Relaxed structures from a DFT study of these cases:
- solid Zr(C11H19O4)2(NEt2)2 (C11H19O4 has SMILES CC(C)(C)OC(=O)C=C([O-])OC(C)(C)C); molecular crystal, 4 formula units per primitive cell, hypothetical packing copied from the Hf analogue, an ordered model of a disordered crystal
- gaseous Zr(C11H19O4)2(NEt2)2 (C11H19O4 has SMILES CC(C)(C)OC(=O)C=C([O-])OC(C)(C)C); 4 formula units per primitive cell, hypothetical packing copied from the Hf analogue, an ordered model of a disordered crystal

They can include metastable forms, forms that only their symmetry keeps from distorting, and reference structures, such as a clean host or a free molecule. Many lattices were held, and may come from another functional.

The crystal (ZrC30H58N2O8), relaxed in rev-vdW-DF2 with the lattice free:
{"group": "P-1", "cell": {"a": 13.349, "b": 16.032, "c": 17.123, "alpha": 83.16, "beta": 86.83, "gamma": 84.12}, "sites": [["C", "2i", 0.0011, 0.609, 0.1614], ["C", "2i", 0.0044, 0.1924, 0.0065], ["C", "2i", 0.0051, 0.672, 0.6691], ["C", "2i", 0.0056, 0.7033, 0.4904], ["C", "2i", 0.0231, 0.7549, 0.618], ["C", "2i", 0.0355, 0.1601, 0.1823], ["C", "2i", 0.0389, 0.4101, 0.6938], ["C", "2i", 0.0419, 0.2443, 0.1306], ["C", "2i", 0.0523, 0.9343, 0.2878], ["C", "2i", 0.056, 0.2634, 0.7658], ["C", "2i", 0.0643, 0.3566, 0.7713], ["C", "2i", 0.094, 0.2449, 0.5311], ["C", "2i", 0.1063, 0.771, 0.99], ["C", "2i", 0.1264, 0.9576, 0.5197], ["C", "2i", 0.1318, 0.9225, 0.1527], ["C", "2i", 0.1379, 0.4427, 0.0376], ["C", "2i", 0.1479, 0.9053, 0.241], ["C", "2i", 0.1589, 0.0329, 0.4639], ["C", "2i", 0.1602, 0.5134, 0.9722], ["C", "2i", 0.1816, 0.0059, 0.8965], ["C", "2i", 0.1874, 0.7682, 0.3236], ["C", "2i", 0.1906, 0.4765, 0.5102], ["C", "2i", 0.2084, 0.6812, 0.3224], ["C", "2i", 0.2246, 0.3346, 0.8416], ["C", "2i", 0.2326, 0.6263, 0.3907], ["C", "2i", 0.241, 0.9443, 0.2619], ["C", "2i", 0.2572, 0.9567, 0.6586], ["C", "2i", 0.2615, 0.6802, 0.7833], ["C", "2i", 0.2713, 0.1958, 0.2941], ["C", "2i", 0.2722, 0.4769, 0.444], ["C", "2i", 0.2744, 0.3971, 0.4031], ["C", "2i", 0.2748, 0.5478, 0.7131], ["C", "2i", 0.2841, 0.4384, 0.1724], ["C", "2i", 0.2904, 0.9227, 0.5803], ["C", "2i", 0.2967, 0.9966, 0.8982], ["C", "2i", 0.308, 0.4131, 0.0892], ["C", "2i", 0.3116, 0.067, 0.0177], ["C", "2i", 0.3274, 0.3449, 0.8345], ["C", "2i", 0.3313, 0.6094, 0.7509], ["C", "2i", 0.3341, 0.6812, 0.1269], ["C", "2i", 0.3364, 0.2256, 0.6506], ["C", "2i", 0.3395, 0.9088, 0.8793], ["C", "2i", 0.343, 0.1242, 0.1398], ["C", "2i", 0.3447, 0.0647, 0.8427], ["C", "2i", 0.3571, 0.0597, 0.0909], ["C", "2i", 0.3761, 0.4873, 0.4728], ["C", "2i", 0.3797, 0.1644, 0.2709], ["C", "2i", 0.382, 0.6872, 0.6221], ["C", "2i", 0.3939, 0.3124, 0.8941], ["C", "2i", 0.3985, 0.5635, 0.815], ["C", "2i", 0.4219, 0.8103, 0.0794], ["C", "2i", 0.4239, 0.715, 0.0788], ["C", "2i", 0.4287, 0.6885, 0.9957], ["C", "2i", 0.4287, 0.1102, 0.3407], ["C", "2i", 0.4434, 0.2356, 0.2393], ["C", "2i", 0.449, 0.2118, 0.6296], ["C", "2i", 0.4562, 0.7456, 0.495], ["C", "2i", 0.465, 0.7017, 0.5708], ["C", "2i", 0.4847, 0.1177, 0.6355], ["C", "2i", 0.4913, 0.74, 0.3201], ["H", "2i", 0.0085, 0.1239, 0.0283], ["H", "2i", 0.0104, 0.3604, 0.4814], ["H", "2i", 0.0105, 0.3523, 0.8952], ["H", "2i", 0.0117, 0.0981, 0.7272], ["H", "2i", 0.0156, 0.456, 0.8442], ["H", "2i", 0.017, 0.1698, 0.2442], ["H", "2i", 0.0227, 0.876, 0.8372], ["H", "2i", 0.023, 0.7466, 0.2416], ["H", "2i", 0.025, 0.316, 0.2717], ["H", "2i", 0.0309, 0.7158, 0.8646], ["H", "2i", 0.0321, 0.1958, 0.9444], ["H", "2i", 0.0341, 0.0026, 0.2722], ["H", "2i", 0.0397, 0.5952, 0.3196], ["H", "2i", 0.0482, 0.477, 0.6977], ["H", "2i", 0.0492, 0.2041, 0.3854], ["H", "2i", 0.0492, 0.6923, 0.4353], ["H", "2i", 0.0496, 0.3627, 0.3567], ["H", "2i", 0.0618, 0.9222, 0.3516], ["H", "2i", 0.0669, 0.8915, 0.1373], ["H", "2i", 0.0696, 0.9272, 0.4913], ["H", "2i", 0.0748, 0.7894, 0.6478], ["H", "2i", 0.0759, 0.6306, 0.6753], ["H", "2i", 0.0767, 0.4088, 0.0192], ["H", "2i", 0.0796, 0.1828, 0.5624], ["H", "2i", 0.081, 0.6067, 0.1757], ["H", "2i", 0.082, 0.2242, 0.8193], ["H", "2i", 0.087, 0.981, 0.573], ["H", "2i", 0.0884, 0.3887, 0.6452], ["H", "2i", 0.0912, 0.5556, 0.9587], ["H", "2i", 0.0926, 0.0754, 0.4444], ["H", "2i", 0.098, 0.2799, 0.1544], ["H", "2i", 0.1016, 0.2428, 0.7146], ["H", "2i", 0.1081, 0.471, 0.0912], ["H", "2i", 0.1085, 0.1213, 0.1793], ["H", "2i", 0.1137, 0.7031, 0.0114], ["H", "2i", 0.1161, 0.4728, 0.4867], ["H", "2i", 0.1174, 0.9909, 0.1354], ["H", "2i", 0.1358, 0.278, 0.5696], ["H", "2i", 0.1401, 0.7787, 0.9297], ["H", "2i", 0.1433, 0.2342, 0.4787], ["H", "2i", 0.1495, 0.9602, 0.9418], ["H", "2i", 0.1497, 0.0698, 0.9064], ["H", "2i", 0.1506, 0.8037, 0.0271], ["H", "2i", 0.1595, 0.9924, 0.8385], ["H", "2i", 0.1876, 0.5326, 0.5415], ["H", "2i", 0.189, 0.4863, 0.9181], ["H", "2i", 0.1995, 0.899, 0.1191], ["H", "2i", 0.2001, 0.3922, 0.3801], ["H", "2i", 0.2002, 0.0109, 0.4115], ["H", "2i", 0.2046, 0.0144, 0.6505], ["H", "2i", 0.2063, 0.6548, 0.2669], ["H", "2i", 0.2074, 0.42, 0.5524], ["H", "2i", 0.2083, 0.0704, 0.4921], ["H", "2i", 0.2117, 0.7138, 0.7385], ["H", "2i", 0.2148, 0.6528, 0.8331], ["H", "2i", 0.2169, 0.5525, 0.9892], ["H", "2i", 0.2194, 0.9088, 0.6981], ["H", "2i", 0.2252, 0.4918, 0.1729], ["H", "2i", 0.2252, 0.5151, 0.7574], ["H", "2i", 0.2257, 0.1423, 0.3095], ["H", "2i", 0.229, 0.5804, 0.6653], ["H", "2i", 0.2301, 0.0132, 0.2474], ["H", "2i", 0.2355, 0.2392, 0.247], ["H", "2i", 0.2557, 0.9298, 0.3248], ["H", "2i", 0.2573, 0.385, 0.2118], ["H", "2i", 0.2631, 0.7099, 0.1014], ["H", "2i", 0.2723, 0.2292, 0.3467], ["H", "2i", 0.2932, 0.1928, 0.6127], ["H", "2i", 0.2936, 0.3411, 0.4453], ["H", "2i", 0.3052, 0.8596, 0.9194], ["H", "2i", 0.3063, 0.7258, 0.8055], ["H", "2i", 0.3076, 0.9209, 0.2272], ["H", "2i", 0.3101, 0.2935, 0.643], ["H", "2i", 0.3166, 0.1284, 0.8562], ["H", "2i", 0.321, 0.2014, 0.7125], ["H", "2i", 0.3229, 0.9007, 0.8186], ["H", "2i", 0.3232, 0.9724, 0.6877], ["H", "2i", 0.3265, 0.0582, 0.7819], ["H", "2i", 0.328, 0.972, 0.5414], ["H", "2i", 0.3285, 0.4996, 0.6888], ["H", "2i", 0.3301, 0.3986, 0.3533], ["H", "2i", 0.3348, 0.6965, 0.1878], ["H", "2i", 0.3352, 0.4678, 0.0506], ["H", "2i", 0.3374, 0.6122, 0.128], ["H", "2i", 0.3491, 0.8695, 0.5916], ["H", "2i", 0.3517, 0.4574, 0.1971], ["H", "2i", 0.3521, 0.5324, 0.8628], ["H", "2i", 0.3524, 0.842, 0.0535], ["H", "2i", 0.355, 0.7068, 0.9693], ["H", "2i", 0.3578, 0.3767, 0.7801], ["H", "2i", 0.372, 0.3637, 0.0911], ["H", "2i", 0.3749, 0.5439, 0.5034], ["H", "2i", 0.3834, 0.058, 0.3628], ["H", "2i", 0.4006, 0.0008, 0.1113], ["H", "2i", 0.4007, 0.4314, 0.5136], ["H", "2i", 0.4096, 0.753, 0.3304], ["H", "2i", 0.4118, 0.272, 0.1865], ["H", "2i", 0.4218, 0.9004, 0.8853], ["H", "2i", 0.4225, 0.8255, 0.1405], ["H", "2i", 0.4274, 0.0564, 0.8466], ["H", "2i", 0.4318, 0.4916, 0.4228], ["H", "2i", 0.4348, 0.8928, 0.3813], ["H", "2i", 0.4353, 0.1493, 0.3885], ["H", "2i", 0.4412, 0.0858, 0.5971], ["H", "2i", 0.4418, 0.6084, 0.8395], ["H", "2i", 0.444, 0.6193, 0.9981], ["H", "2i", 0.447, 0.2785, 0.2843], ["H", "2i", 0.4517, 0.5147, 0.7912], ["H", "2i", 0.4608, 0.3242, 0.4103], ["H", "2i", 0.4728, 0.0889, 0.6966], ["H", "2i", 0.4788, 0.7902, 0.775], ["H", "2i", 0.4862, 0.836, 0.0451], ["H", "2i", 0.4871, 0.7184, 0.9579], ["H", "2i", 0.4883, 0.3285, 0.6674], ["H", "2i", 0.4892, 0.2419, 0.7426], ["H", "2i", 0.4953, 0.9166, 0.6768], ["N", "2i", 0.0675, 0.7439, 0.5395], ["N", "2i", 0.0718, 0.2356, 0.0482], ["N", "2i", 0.2087, 0.893, 0.5411], ["N", "2i", 0.2242, 0.3805, 0.0553], ["O", "2i", 0.168, 0.8118, 0.2527], ["O", "2i", 0.1721, 0.369, 0.7785], ["O", "2i", 0.1788, 0.2965, 0.9015], ["O", "2i", 0.1835, 0.8073, 0.3854], ["O", "2i", 0.2417, 0.6486, 0.4586], ["O", "2i", 0.2452, 0.544, 0.379], ["O", "2i", 0.2564, 0.1308, 0.988], ["O", "2i", 0.289, 0.7114, 0.6076], ["O", "2i", 0.2963, 0.198, 0.1222], ["O", "2i", 0.3296, 0.9974, 0.9795], ["O", "2i", 0.3702, 0.2717, 0.9599], ["O", "2i", 0.3744, 0.7787, 0.4651], ["O", "2i", 0.3821, 0.1036, 0.2114], ["O", "2i", 0.4064, 0.6448, 0.6923], ["O", "2i", 0.4545, 0.2492, 0.546], ["O", "2i", 0.4904, 0.328, 0.8755], ["Zr", "2i", 0.2139, 0.7725, 0.5064], ["Zr", "2i", 0.2203, 0.2608, 0.021]]}

A free molecule (30 C, 58 H, 2 N, 8 O and 1 Zr atoms), relaxed in rev-vdW-DF2:
99
pbc="F F F"
H -2.059 -3.764 0.271
H 4.303 0.222 -0.205
H 1.375 4.423 2.151
H 0.81 5.382 0.765
H 1.689 3.848 0.494
H -0.992 3.542 3.911
H -0.607 2.138 4.928
H -1.897 2.023 3.697
H -3.057 3.254 -3.1
H -1.867 3.031 -4.399
H -1.372 3.777 -2.854
H -4.986 1.002 -0.496
H -3.76 -0.25 -0.852
H -4.317 0.853 -2.136
H -1.588 -2.122 4.42
H -2.479 -0.737 5.108
H -1.452 -0.503 3.67
H -3.453 0.478 2.417
H -4.612 0.158 3.738
H -4.888 -0.548 2.125
H -5.121 -2.768 3.349
H -4.662 -2.052 4.921
H -3.734 -3.429 4.258
H 0.211 -2.265 -4.838
H -0.369 -1.236 -3.496
H -1.392 -2.565 -4.116
H 1.702 -1.784 -2.088
H 2.36 -2.85 -3.361
H 2.082 -3.492 -1.722
H 0.735 -5.357 -2.779
H 0.938 -4.657 -4.41
H -0.7 -4.973 -3.768
H 1.052 -2.868 1.311
H 1.704 -4.129 2.389
H 2.58 -3.706 0.895
H 4.671 -3.308 2.261
H 3.797 -3.695 3.771
H 4.651 -2.134 3.605
H 1.792 -2.353 4.417
H 0.996 -1.258 3.253
H 2.518 -0.765 4.054
H 4.63 3.685 -3.088
H 4.861 2.151 -3.972
H 3.927 3.48 -4.718
H 2.962 0.585 -4.308
H 1.347 0.923 -3.621
H 1.933 1.855 -5.025
H 0.968 3.209 -2.401
H 2.39 4.238 -2.075
H 1.714 4.155 -3.722
H -1.108 4.115 1.774
H -0.797 3.63 0.1
H 1.11 2.414 3.115
H 0.273 0.868 3.022
H -2.301 0.855 -3.233
H -0.615 1.361 -3.092
H -2.811 1.728 0.418
H -3.289 2.809 -0.88
O -2.903 -2.31 2.114
O -0.583 -3.418 -1.725
O 3.329 -1.243 1.577
O 3.363 1.748 -1.937
O -1.676 -0.591 1.249
O -0.399 -1.232 -1.119
O 1.27 -0.459 0.998
O 1.272 1.225 -1.184
C -2.059 -1.821 1.176
C -0.863 -2.389 -0.889
C 2.531 -0.462 0.814
C 2.546 1.09 -1.082
C -1.69 -2.745 0.198
C 3.22 0.296 -0.148
N -0.252 2.18 1.494
N -1.662 1.508 -1.317
C 0.951 4.354 1.137
C -0.902 2.445 3.912
C -2.006 2.999 -3.307
C -4.068 0.787 -1.066
C -2.135 -1.2 4.17
C -4.113 -0.278 2.859
C -4.273 -2.506 3.998
C -0.358 -2.257 -3.895
C 1.689 -2.805 -2.488
C 0.315 -4.644 -3.503
C 1.976 -3.297 1.72
C 4.056 -2.888 3.07
C 1.966 -1.613 3.62
C 4.153 2.968 -3.771
C 2.234 1.379 -4.079
C 1.918 3.57 -2.811
C -0.379 3.591 1.121
C 0.126 1.953 2.886
C -1.636 1.613 -2.765
C -2.956 1.769 -0.682
C -3.34 -1.525 3.29
C 0.285 -3.237 -2.913
C 2.783 -2.264 2.504
C 2.866 2.421 -3.158
Zr -0.391 0.664 0.076

A free molecule (30 C, 58 H, 2 N, 8 O and 1 Zr atoms), relaxed in rev-vdW-DF2:
99
pbc="F F F"
H 0.182 0.786 -4.229
H -1.278 -3.849 1.465
H -2.202 0.994 4.488
H -0.615 0.986 5.287
H -1.003 -0.25 4.054
H -2.77 3.479 2.957
H -4.001 3.255 1.696
H -2.356 3.797 1.254
H 4.39 2.173 2.225
H 5.12 0.568 2.009
H 3.625 0.748 2.971
H 2.377 4.709 -0.232
H 2.046 3.258 -1.223
H 3.614 3.444 -0.398
H -3.641 2.497 -2.671
H -3.812 3.947 -1.643
H -2.871 2.551 -1.056
H -0.837 4.066 -0.678
H -1.656 5.507 -1.345
H -0.129 4.937 -2.069
H -1.34 4.965 -4.298
H -2.893 5.405 -3.531
H -2.779 3.936 -4.544
H 4.101 -2.862 -2.04
H 3.229 -1.522 -1.244
H 4.043 -1.256 -2.814
H 1.062 -2.876 -1.15
H 1.831 -4.271 -1.956
H 0.374 -3.529 -2.664
H 1.65 -3.329 -4.841
H 3.139 -3.983 -4.1
H 3.166 -2.387 -4.906
H -2.131 -2.908 -2.853
H -1.934 -1.177 -2.44
H -3.306 -1.707 -3.448
H -4.032 -4.254 -1.87
H -5.218 -3.043 -2.437
H -5.157 -3.497 -0.709
H -5.026 -0.669 -1.663
H -3.558 -0.083 -0.833
H -4.751 -1.08 0.051
H 1.371 -4.208 5.018
H 2.227 -5.057 3.7
H 3.147 -4.069 4.872
H 3.059 -1.983 1.719
H 4.141 -2.77 2.9
H 3.181 -3.767 1.773
H 1.87 -0.744 3.645
H 1.07 -1.701 4.924
H 2.848 -1.566 4.894
H -0.708 2.777 3.518
H 0.548 1.575 3.201
H -3.094 1.036 2.425
H -2.784 1.348 0.721
H 3.891 1.235 -0.067
H 3.205 -0.215 0.662
H 0.885 3.215 1.035
H 2.45 3.288 1.842
O -1.032 2.678 -3.153
O 1.45 -1.204 -3.407
O -2.725 -2.762 -0.257
O 0.763 -3.19 2.73
O -0.57 1.75 -1.121
O 1.059 -0.492 -1.279
O -1.424 -0.899 -0.079
O 0.752 -1.201 1.609
C -0.462 1.707 -2.405
C 0.909 -0.327 -2.529
C -1.677 -2.094 0.279
C 0.205 -2.345 1.833
C 0.205 0.729 -3.144
C -0.949 -2.843 1.222
N -1.073 1.44 1.896
N 1.991 1.453 0.86
C -1.128 0.81 4.328
C -2.929 3.136 1.924
C 4.161 1.106 2.078
C 2.532 3.62 -0.303
C -3.122 3.142 -1.944
C -1.07 4.61 -1.601
C -2.244 4.564 -3.816
C 3.468 -1.977 -2.212
C 1.309 -3.316 -2.124
C 2.562 -3.065 -4.285
C -2.665 -1.981 -2.595
C -4.549 -3.319 -1.609
C -4.254 -0.924 -0.92
C 2.207 -4.139 4.306
C 3.172 -2.849 2.381
C 1.948 -1.645 4.263
C -0.548 1.715 3.235
C -2.503 1.675 1.735
C 3.323 0.871 0.816
C 1.945 2.916 0.926
C -1.874 3.751 -2.578
C 2.204 -2.399 -2.958
C -3.54 -2.201 -1.361
C 2.047 -2.911 3.412
Zr 0.167 0.543 0.492
